Relaxed structures from a DFT study of one In atom on free-standing monolayer h-BN with a four-atom hole (one N and its three neighbours) whose 6 rim atoms are replaced by O

They can include metastable forms and reference structures, such as a clean host or a free molecule. Learned potentials proposed many of the starting structures, and made any amorphous part.

A slab (B33InN29O6, net moment 1 μB), relaxed in r2SCAN+rVV10:
69
Lattice="14.9964 0 0 -7.4982 12.9873 0 0 0 14" pbc="T T F"
O -1.202 2.246 5.84
O 1.199 2.246 5.837
N 3.682 2.118 5.937
N 11.311 2.118 5.937
B -0.001 2.928 5.877
B 2.437 2.874 5.895
B 4.96 2.856 5.944
B 10.034 2.855 5.944
B 12.557 2.874 5.896
N -2.492 4.319 5.911
N 2.489 4.319 5.909
N 4.988 4.308 5.936
N 7.497 4.32 5.943
N 10.006 4.308 5.937
N -0.001 4.356 5.886
B 3.743 5.037 5.931
B 6.245 5.043 5.94
B 8.749 5.043 5.941
B 11.25 5.037 5.933
B -1.253 5.058 5.912
B 1.25 5.058 5.911
N -1.253 6.493 5.937
N 1.25 6.493 5.936
N 3.749 6.483 5.942
N 6.253 6.498 5.939
N 8.741 6.498 5.94
N 11.244 6.483 5.944
B -0.001 7.21 5.948
B 2.499 7.205 5.949
B 4.999 7.211 5.945
B 9.995 7.211 5.947
B 7.497 7.25 5.938
N 7.497 8.723 5.933
B 6.22 9.427 5.937
B 8.773 9.427 5.939
O -6.145 10.809 5.928
O 6.142 10.809 5.923
B 3.712 0.661 5.969
B 6.242 0.711 5.967
B 8.752 0.711 5.966
B 11.281 0.661 5.966
N 6.232 2.153 5.956
N 8.762 2.153 5.955
B 7.497 2.874 5.952
B -2.502 7.205 5.95
N -2.495 8.644 5.965
N -0.001 8.649 5.968
N 2.492 8.644 5.964
N -4.997 8.656 5.952
N 4.994 8.656 5.95
B -3.739 9.361 5.965
B -1.248 9.368 5.974
B 1.245 9.368 5.973
B 3.736 9.361 5.963
N -3.723 10.798 5.974
N -1.244 10.811 5.982
N 1.241 10.811 5.981
N 3.721 10.798 5.972
B -4.967 11.511 5.971
B -2.487 11.529 5.98
B -0.001 11.537 5.98
B 2.484 11.529 5.978
B 4.964 11.511 5.966
O -4.949 12.891 5.998
O 4.946 12.891 5.992
N -2.507 12.972 5.974
N -0.001 12.98 5.972
N 2.504 12.972 5.972
In 0.006 0.606 8.163
